Relaxed structures: P6/mmm AlB2(10-12) on Fm-3m TiN(100)

2 cells of AlB2(10-12) on 4 of TiN(100), with [10-1-1] along [011]; the film is strained by +0.1% and −2.2% in the plane and +1.4% along its normal. The learned potential PET-MAD placed the film on the substrate, for up to three pairs of terminations. DFT then relaxed up to 6 Å on each side of the interface, with the rest of the substrate held and the rest of the film rigid, and the same atoms of each slab alone.

The interface (16 Al, 32 B, 24 N and 24 Ti atoms), relaxed in r2SCAN+rVV10:
96
Lattice="5.9858 0 0 0 5.9858 0 0 0 36" pbc="T T F"
N 0.001 0 6.531
N 2.994 0 6.531
N 0.001 2.993 6.531
N 2.994 2.993 6.531
Ti 1.496 1.494 6.714
Ti 4.489 1.494 6.714
Ti 1.496 4.487 6.714
Ti 4.489 4.487 6.714
N 1.496 1.495 8.695
N 4.489 1.495 8.695
Ti 2.991 2.991 8.715
Ti 5.984 2.991 8.715
N 1.496 4.488 8.695
N 4.489 4.488 8.695
Ti 2.991 5.984 8.715
Ti 5.984 5.984 8.715
Ti 1.494 1.496 10.795
Ti 4.487 1.496 10.795
N -0.001 2.992 10.825
N 2.992 2.992 10.825
Ti 1.494 4.489 10.795
Ti 4.487 4.489 10.795
N -0.001 5.984 10.825
N 2.992 5.984 10.825
N 1.507 1.496 12.897
N 4.492 1.496 12.921
Ti 3 2.993 12.937
N 1.507 4.489 12.897
N 4.492 4.489 12.921
Ti 3 5.985 12.937
Ti 0.004 0 12.955
Ti 0.004 2.992 12.955
N 0.014 0 15.049
Ti 1.524 1.496 14.993
Ti 4.479 1.496 15.042
N 0.014 2.993 15.049
Ti 1.524 4.489 14.993
Ti 4.479 4.489 15.042
N 3.008 0 15.073
N 3.008 2.993 15.073
Ti 0.105 0 17.053
N 1.517 1.496 17.139
N 4.513 1.497 17.138
Ti 0.105 2.993 17.053
N 1.517 4.489 17.139
N 4.513 4.49 17.138
Ti 2.93 0 17.265
Ti 2.93 2.993 17.265
B 4.409 1.497 18.681
B 4.409 4.49 18.681
B 3.712 0.001 19.376
B 3.713 2.994 19.376
Al 5.911 0.002 19.855
Al 5.911 2.994 19.855
B 2.174 0.002 20.18
B 2.174 2.994 20.18
B 1.502 1.498 20.73
B 1.502 4.491 20.73
Al 3.741 1.498 21.061
Al 3.741 4.491 21.061
B 0.044 1.498 21.693
B 0.044 4.491 21.693
B 5.307 0.002 22.155
B 5.307 2.995 22.155
Al 1.623 0.002 22.534
Al 1.623 2.995 22.534
B 3.847 0.002 23.039
B 3.848 2.995 23.039
B 3.128 1.498 23.52
B 3.128 4.491 23.52
Al 5.4 1.501 23.986
Al 5.4 4.494 23.986
B 1.694 1.496 24.453
B 1.694 4.489 24.453
B 0.974 0 24.917
B 0.974 2.993 24.917
Al 3.243 0.003 25.388
Al 3.243 2.996 25.388
B 5.497 2.992 25.809
B 5.497 5.985 25.809
B 4.78 1.496 26.267
B 4.78 4.489 26.267
Al 1.058 1.5 26.766
Al 1.058 4.492 26.766
B 3.364 1.495 27.232
B 3.364 4.488 27.232
B 2.672 0 27.72
B 2.672 2.993 27.72
Al 4.889 0.004 28.444
Al 4.889 2.996 28.444
B 1.147 0 28.612
B 1.147 2.993 28.612
B 0.427 1.498 28.924
B 0.427 4.49 28.924
Al 2.678 1.504 29.549
Al 2.678 4.497 29.549

The strained slab of P6/mmm AlB2(10-12) alone (16 Al and 32 B atoms), relaxed in r2SCAN+rVV10:
48
Lattice="5.9858 0 0 0 5.9858 0 0 0 24" pbc="T T F"
B 4.691 1.503 6.702
B 4.691 4.495 6.703
Al 0.226 0.006 7.054
B 3.953 0.006 7.054
Al 0.225 2.999 7.053
B 3.952 2.999 7.055
B 2.381 0.005 7.936
B 2.379 2.998 7.937
B 1.649 1.501 8.423
B 1.649 4.495 8.423
Al 3.931 1.502 8.772
Al 3.931 4.495 8.772
B 0.205 1.502 9.403
B 0.204 4.494 9.403
B 5.459 0.005 9.861
B 5.458 2.998 9.862
Al 1.743 0.005 10.189
Al 1.742 2.998 10.189
B 3.999 0.005 10.764
B 3.997 2.998 10.765
B 3.262 1.501 11.206
B 3.262 4.494 11.206
Al 5.539 1.503 11.68
Al 5.539 4.496 11.68
B 1.833 1.499 12.147
B 1.833 4.492 12.147
B 1.113 0.003 12.611
B 1.113 2.996 12.611
Al 3.382 0.006 13.082
Al 3.382 2.999 13.082
B 5.636 0.002 13.503
B 5.636 2.995 13.503
B 4.919 1.499 13.961
B 4.919 4.492 13.961
Al 1.197 1.502 14.46
Al 1.197 4.495 14.46
B 3.503 1.498 14.926
B 3.503 4.491 14.926
B 2.811 0.003 15.414
B 2.811 2.996 15.414
Al 5.028 0.006 16.138
Al 5.028 2.999 16.138
B 1.286 0.003 16.306
B 1.286 2.995 16.306
B 0.566 1.5 16.617
B 0.566 4.493 16.617
Al 2.817 1.507 17.242
Al 2.817 4.5 17.242

The interface (16 Al, 32 B, 24 N and 24 Ti atoms), relaxed in r2SCAN+rVV10:
96
Lattice="5.9858 0 0 0 5.9858 0 0 0 36" pbc="T T F"
N 0.001 0 6.523
N 2.994 0 6.523
N 0.001 2.993 6.523
N 2.994 2.993 6.523
Ti 1.496 1.494 6.705
Ti 4.489 1.494 6.705
Ti 1.496 4.487 6.705
Ti 4.489 4.487 6.705
N 1.496 1.495 8.686
N 4.489 1.495 8.686
Ti 2.991 2.991 8.706
Ti 5.984 2.991 8.706
N 1.496 4.488 8.686
N 4.489 4.488 8.686
Ti 2.991 5.984 8.706
Ti 5.984 5.984 8.706
Ti 1.494 1.496 10.786
Ti 4.487 1.496 10.786
N -0.001 2.992 10.816
N 2.992 2.992 10.816
Ti 1.494 4.489 10.786
Ti 4.487 4.489 10.786
N -0.001 5.984 10.816
N 2.992 5.984 10.816
N 1.484 1.496 12.895
N 4.498 1.496 12.92
Ti 2.999 2.992 12.949
Ti 5.98 2.993 12.919
N 1.484 4.489 12.895
N 4.498 4.489 12.92
Ti 2.998 5.985 12.949
Ti 5.98 5.985 12.919
Ti 1.481 1.495 15.015
N 2.999 2.992 15.027
Ti 1.481 4.488 15.015
N 2.999 5.985 15.027
Ti 4.504 1.496 15.079
N 5.982 2.992 15.07
Ti 4.503 4.489 15.079
N 5.982 5.985 15.07
N 1.51 1.496 17.043
N 1.51 4.488 17.043
Ti 2.917 2.992 17.055
Ti 2.916 5.985 17.055
N 4.491 1.496 17.175
N 4.491 4.489 17.175
Ti 0.078 2.992 17.483
Ti 0.078 5.985 17.48
Al 4.082 1.495 19.102
Al 4.082 4.488 19.102
B 0.275 1.495 19.587
B 0.275 4.488 19.587
Al 1.907 2.992 19.88
Al 1.907 5.985 19.88
B 5.524 2.991 20.023
B 5.525 5.984 20.022
B 4.057 2.991 21.008
B 4.058 5.984 21.007
B 3.287 1.494 21.389
B 3.287 4.488 21.389
Al 5.661 1.495 21.819
Al 5.661 4.488 21.819
B 1.864 1.495 22.37
B 1.864 4.487 22.37
B 1.147 2.991 22.833
B 1.148 5.984 22.832
Al 3.404 2.991 23.223
Al 3.405 5.984 23.223
B 5.677 2.991 23.754
B 5.678 5.984 23.754
B 4.951 1.494 24.202
B 4.951 4.487 24.202
Al 1.244 1.497 24.673
Al 1.244 4.49 24.673
B 3.511 1.494 25.128
B 3.511 4.487 25.128
B 2.796 2.99 25.606
B 2.796 5.983 25.606
Al 5.057 0 26.084
Al 5.057 2.993 26.084
B 1.332 2.989 26.486
B 1.332 5.981 26.486
B 0.606 1.493 26.921
B 0.606 4.486 26.921
Al 2.958 1.496 27.477
Al 2.958 4.489 27.477
B 5.18 1.492 27.916
B 5.18 4.485 27.916
B 4.516 2.99 28.436
B 4.516 5.983 28.436
Al 0.772 0.001 28.904
Al 0.772 2.994 28.904
B 2.989 2.99 29.327
B 2.989 5.983 29.327
B 2.236 1.495 29.588
B 2.236 4.487 29.588

The strained slab of P6/mmm AlB2(10-12) alone (16 Al and 32 B atoms), relaxed in r2SCAN+rVV10:
48
Lattice="5.9858 0 0 0 5.9858 0 0 0 24" pbc="T T F"
Al 1.509 2.988 6.564
Al 1.509 5.981 6.564
Al 3.819 1.492 6.941
Al 3.819 4.485 6.941
B 0.073 1.492 7.042
B 0.073 4.485 7.042
B 5.503 2.988 7.621
B 5.503 5.981 7.621
B 4.152 2.988 8.703
B 4.152 5.981 8.703
B 3.407 1.492 9.131
B 3.407 4.485 9.131
Al 5.788 1.492 9.419
Al 5.788 4.485 9.419
B 1.942 1.492 10.053
B 1.942 4.485 10.053
B 1.215 2.988 10.502
B 1.215 5.981 10.502
Al 3.474 2.988 10.866
Al 3.474 5.981 10.866
B 5.739 2.988 11.435
B 5.74 5.98 11.435
B 5.002 1.491 11.862
B 5.002 4.484 11.862
Al 1.294 1.494 12.333
Al 1.294 4.487 12.333
B 3.561 1.49 12.788
B 3.561 4.483 12.788
B 2.847 2.987 13.265
B 2.847 5.98 13.265
Al 5.108 2.989 13.744
Al 5.108 5.982 13.744
B 1.382 2.985 14.146
B 1.382 5.978 14.146
B 0.656 1.489 14.581
B 0.656 4.482 14.581
Al 3.008 1.493 15.136
Al 3.008 4.486 15.136
B 5.23 1.489 15.576
B 5.23 4.482 15.576
B 4.567 2.987 16.096
B 4.567 5.98 16.096
Al 0.822 2.991 16.564
Al 0.822 5.984 16.564
B 3.039 2.987 16.987
B 3.039 5.98 16.987
B 2.286 1.491 17.248
B 2.286 4.484 17.248
